Relaxed surfaces of Fe32AsS31 (P4mm)

Miller indices refer to the conventional cell with roughly a = 15.3 Å, c = 5.3 Å. A slab's termination, or an adsorbate's site, needn't be the most stable one. Unless it was free, the lattice is the bulk crystal's, which may come from another functional.

A (100) slab (2 As, 64 Fe and 62 S atoms, net moment 2 μB), relaxed in r2SCAN:
128
Lattice="10.6261 0 0 0 15.3534 0 0 0 29.4962" pbc="T T F"
S 3.7 3.817 6.815
As 4.046 0.087 6.946
S 3.907 7.753 7.016
S 3.869 11.626 6.974
Fe 2.663 1.894 7.152
Fe 2.878 9.643 7.224
Fe 2.764 13.508 7.214
Fe 2.906 5.804 7.291
S 6.962 9.526 8.732
Fe 2.677 3.725 8.905
S 6.782 5.72 8.938
S 1.362 9.565 8.94
S 6.841 13.37 8.876
Fe 2.694 15.29 8.939
S 1.339 1.835 8.999
S 6.747 1.933 8.986
S 1.386 5.688 8.959
Fe 2.634 7.643 8.966
Fe 2.692 11.467 8.953
S 1.343 13.367 8.997
Fe 7.901 7.585 9.149
Fe 7.847 3.776 9.17
Fe 7.872 11.469 9.219
Fe 7.714 15.326 9.292
Fe 2.636 1.78 10.884
S 3.904 3.691 10.864
Fe 2.653 5.618 10.858
Fe 7.94 5.607 10.933
S 3.879 7.565 10.883
Fe 7.909 9.423 10.872
Fe 2.613 9.487 10.884
S 3.905 11.383 10.901
Fe 2.63 13.304 10.888
Fe 7.966 13.278 10.922
S 3.904 15.21 10.891
Fe 7.986 1.809 10.959
S 9.27 3.72 10.956
S 9.271 7.522 10.971
S 9.255 11.347 11.002
S 9.233 15.217 10.961
S 1.393 1.712 12.816
Fe 2.652 3.631 12.792
S 1.383 5.542 12.783
Fe 2.624 7.469 12.788
S 1.369 9.396 12.809
S 6.677 9.354 12.838
Fe 2.638 11.308 12.808
Fe 7.934 11.289 12.847
S 1.39 13.229 12.822
S 6.702 13.224 12.847
Fe 2.65 15.145 12.809
S 6.728 1.74 12.867
Fe 7.997 3.652 12.876
S 6.704 5.544 12.865
Fe 7.971 7.459 12.855
Fe 7.956 15.156 12.859
Fe 2.647 1.648 14.738
S 3.886 3.581 14.725
Fe 2.61 5.486 14.723
S 3.891 7.387 14.705
Fe 2.646 9.311 14.707
S 3.926 11.218 14.702
Fe 2.675 13.148 14.722
S 3.911 15.083 14.724
Fe 7.989 1.644 14.774
S 9.239 3.574 14.794
Fe 7.96 5.481 14.789
S 9.204 7.404 14.791
Fe 7.924 9.305 14.773
S 9.199 11.21 14.771
Fe 7.96 13.144 14.758
S 9.224 15.062 14.772
S 1.389 1.568 16.649
Fe 2.621 3.503 16.649
Fe 2.658 7.333 16.642
S 1.391 9.247 16.631
Fe 2.684 11.139 16.62
S 1.415 13.051 16.629
Fe 2.643 14.989 16.637
S 6.703 1.562 16.674
Fe 7.951 3.483 16.688
S 1.364 5.437 16.658
S 6.682 5.396 16.688
Fe 7.937 7.322 16.709
S 6.696 9.249 16.713
Fe 7.965 11.161 16.704
S 6.706 13.08 16.681
Fe 7.963 15 16.687
S 3.942 3.444 18.494
S 3.958 7.27 18.526
S 3.957 11.072 18.54
Fe 2.673 12.983 18.537
S 3.92 14.928 18.535
Fe 2.653 1.513 18.574
Fe 7.943 1.488 18.608
S 9.218 3.409 18.596
Fe 7.926 5.305 18.612
Fe 2.596 5.369 18.624
S 9.192 7.226 18.614
Fe 2.627 9.185 18.563
Fe 7.966 9.174 18.638
S 9.217 11.101 18.632
Fe 7.949 13.012 18.612
S 9.217 14.935 18.605
Fe 2.401 14.819 20.204
Fe 2.559 3.322 20.277
Fe 2.588 7.207 20.347
Fe 2.534 11.015 20.326
S 6.656 1.425 20.5
Fe 8.005 3.324 20.543
Fe 7.947 7.149 20.53
S 6.699 9.104 20.538
S 1.434 12.858 20.51
S 6.652 12.957 20.497
S 1.528 1.421 20.62
S 6.675 5.226 20.556
S 1.469 9.072 20.558
Fe 7.99 11.066 20.592
Fe 8.007 14.855 20.557
S 1.649 5.265 20.764
Fe 8.22 8.987 22.205
Fe 8.077 1.284 22.282
Fe 8.191 5.148 22.272
Fe 7.976 12.898 22.344
S 9.182 3.165 22.522
S 9.22 7.039 22.48
As 9.359 14.705 22.55
S 9.013 10.974 22.681
